Relaxed structures: P63/mmc Nb2GaC(0001) on P-6m2 WC(10-11)

8 cells of Nb2GaC(0001) on 6 of WC(10-11), with [1-540] along [11-2-3]; the film is strained by +0.3% and −2.7% in the plane and +1.1% along its normal. The learned potential PET-MAD placed the film on the substrate, for up to three pairs of terminations. DFT then relaxed up to 6 Å on each side of the interface, with the rest of the substrate held and the rest of the film rigid, and the same atoms of each slab alone.

The interface (58 C, 16 Ga, 32 Nb and 42 W atoms), relaxed in r2SCAN+rVV10:
148
Lattice="-2.9049 7.5774 0 -7.2623 -3.7887 0 0 0 38.4" pbc="T T F"
C -7.265 -0.844 6.564
C -4.36 -0.844 6.564
C -8.717 2.945 6.564
C -5.812 2.945 6.564
C -2.908 2.945 6.564
C -4.36 6.734 6.564
W -5.808 -2.392 6.85
W -7.26 1.397 6.85
W -4.355 1.397 6.85
W -1.45 1.397 6.85
W -5.808 5.185 6.85
W -2.903 5.185 6.85
C -7.263 -2.931 8.407
C -8.715 0.858 8.407
C -5.81 0.858 8.407
C -2.905 0.858 8.407
C -7.263 4.646 8.407
C -4.358 4.646 8.407
W -7.263 -0.765 8.699
W -4.358 -0.765 8.699
W -8.716 3.023 8.699
W -5.811 3.023 8.699
W -2.906 3.023 8.699
W -4.358 6.812 8.699
C -5.811 -1.276 10.302
C -2.906 -1.276 10.302
C -7.264 2.513 10.302
C -4.359 2.513 10.302
C -1.454 2.513 10.302
C -2.906 6.301 10.302
W -7.262 -2.887 10.606
W -8.715 0.901 10.606
W -5.81 0.901 10.606
W -2.905 0.901 10.606
W -7.262 4.69 10.606
W -4.357 4.69 10.606
C -7.262 0.393 12.185
C -4.357 0.393 12.185
C -1.453 0.393 12.185
C -8.715 4.182 12.185
C -5.81 4.182 12.185
C -2.905 4.182 12.185
W -5.81 -1.223 12.498
W -2.905 -1.223 12.498
W -7.262 2.566 12.498
W -4.357 2.566 12.498
W -1.453 2.566 12.498
W -2.905 6.355 12.498
C -7.265 -1.727 14.078
C -4.361 -1.727 14.071
C -8.717 2.06 14.068
C -5.811 2.06 14.069
C -2.908 2.062 14.074
C -4.362 5.852 14.071
W -7.264 0.443 14.378
W -4.358 0.442 14.379
W -1.458 0.444 14.379
W -8.722 4.233 14.371
W -5.816 4.235 14.367
W -2.908 4.235 14.373
C -5.813 -0.067 15.938
C -7.267 3.731 15.916
C -4.36 3.729 15.911
C -1.456 3.724 15.927
C -2.913 7.526 15.938
C -2.907 -0.055 15.951
W -7.283 -1.688 16.295
W -4.375 -1.689 16.281
W -8.713 2.12 16.264
W -5.801 2.115 16.269
W -2.91 2.107 16.288
W -4.363 5.905 16.271
C -5.841 -2.227 17.917
C -7.239 1.642 17.885
C -4.343 1.648 17.898
C -5.827 5.365 17.89
C -2.895 5.411 17.887
W -4.328 3.803 18.045
W -8.701 0.024 18.06
W -5.846 -0.008 18.085
W -3.006 -0.045 18.114
C -1.479 1.602 18.063
W -7.261 3.775 18.065
W -2.947 7.551 18.105
Nb -6.815 1.883 20.22
Nb -2.668 5.255 20.228
Nb -3.674 2.321 20.26
Nb -5.717 4.793 20.285
Nb -7.851 -0.995 20.39
Nb -8.75 4.332 20.381
Nb -4.758 -0.437 20.524
Nb -1.666 0.105 20.46
C -8.469 2.53 21.517
C -5.378 3 21.501
C -2.306 3.482 21.546
C -6.49 0.184 21.632
C -4.293 5.864 21.558
C -7.525 -2.674 21.713
C -4.445 -2.195 21.655
C -3.378 0.66 21.696
Nb -8.167 0.798 22.811
Nb -7.043 3.607 22.797
Nb -3.973 4.088 22.783
Nb -2.861 6.926 22.842
Nb -6.155 -1.561 22.9
Nb -3.036 -1.113 22.883
Nb -5.085 1.303 22.864
Nb -1.994 1.771 22.896
Ga -7.836 -0.952 25.028
Ga -4.749 -0.479 25.028
Ga -1.663 -0.005 25.028
Ga -6.747 1.889 25.028
Ga -3.66 2.363 25.028
Ga -8.744 4.257 25.028
Ga -5.657 4.731 25.028
Ga -2.571 5.204 25.028
Nb -6.151 -1.574 27.209
Nb -3.065 -1.1 27.209
Nb -8.148 0.794 27.209
Nb -5.062 1.268 27.209
Nb -1.975 1.741 27.209
Nb -7.059 3.636 27.209
Nb -3.973 4.109 27.209
Nb -2.883 6.951 27.209
C -7.548 -2.673 28.457
C -4.462 -2.2 28.457
C -6.459 0.168 28.457
C -3.373 0.642 28.457
C -8.456 2.536 28.457
C -5.37 3.01 28.457
C -2.283 3.483 28.457
C -4.28 5.851 28.457
Nb -7.858 -0.932 29.696
Nb -4.772 -0.458 29.696
Nb -1.685 0.015 29.696
Nb -6.769 1.91 29.696
Nb -3.682 2.383 29.696
Nb -8.766 4.277 29.696
Nb -5.68 4.751 29.696
Nb -2.593 5.225 29.696
Ga -6.176 -1.554 31.821
Ga -3.09 -1.081 31.821
Ga -8.173 0.814 31.821
Ga -5.087 1.287 31.821
Ga -2 1.761 31.821
Ga -7.084 3.655 31.821
Ga -3.997 4.129 31.821
Ga -2.908 6.97 31.821

The strained slab of P63/mmc Nb2GaC(0001) alone (16 C, 16 Ga and 32 Nb atoms), relaxed in r2SCAN+rVV10:
64
Lattice="-2.9049 7.5774 0 -7.2623 -3.7887 0 0 0 25.6" pbc="T T F"
Nb -7.906 -1.018 7.088
Nb -4.819 -0.544 7.088
Nb -1.733 -0.071 7.088
Nb -6.816 1.824 7.088
Nb -3.73 2.297 7.088
Nb -8.814 4.191 7.088
Nb -5.727 4.665 7.088
Nb -2.64 5.138 7.088
C -7.588 -2.764 8.256
C -4.502 -2.29 8.255
C -6.499 0.078 8.255
C -3.412 0.551 8.255
C -8.496 2.446 8.255
C -5.409 2.919 8.255
C -2.323 3.393 8.255
C -4.32 5.761 8.255
Nb -6.181 -1.667 9.516
Nb -3.094 -1.193 9.516
Nb -8.178 0.701 9.516
Nb -5.092 1.175 9.516
Nb -2.005 1.648 9.516
Nb -7.089 3.543 9.516
Nb -4.002 4.016 9.516
Nb -2.913 6.858 9.516
Ga -7.877 -1.042 11.705
Ga -4.79 -0.569 11.705
Ga -1.704 -0.095 11.705
Ga -6.788 1.799 11.705
Ga -3.701 2.273 11.705
Ga -8.785 4.167 11.705
Ga -5.698 4.641 11.705
Ga -2.612 5.114 11.705
Nb -6.192 -1.664 13.886
Nb -3.106 -1.19 13.886
Nb -8.19 0.704 13.886
Nb -5.103 1.178 13.886
Nb -2.017 1.651 13.886
Nb -7.1 3.546 13.886
Nb -4.014 4.019 13.886
Nb -2.924 6.861 13.886
C -7.59 -2.763 15.134
C -4.503 -2.29 15.134
C -6.5 0.078 15.134
C -3.414 0.552 15.134
C -8.497 2.446 15.134
C -5.411 2.92 15.134
C -2.325 3.393 15.134
C -4.322 5.761 15.134
Nb -7.899 -1.022 16.373
Nb -4.813 -0.548 16.373
Nb -1.726 -0.075 16.373
Nb -6.81 1.819 16.373
Nb -3.724 2.293 16.373
Nb -8.807 4.187 16.373
Nb -5.721 4.661 16.373
Nb -2.634 5.135 16.373
Ga -6.217 -1.644 18.498
Ga -3.131 -1.171 18.498
Ga -8.214 0.724 18.498
Ga -5.128 1.197 18.498
Ga -2.041 1.671 18.498
Ga -7.125 3.565 18.498
Ga -4.038 4.039 18.498
Ga -2.949 6.88 18.498
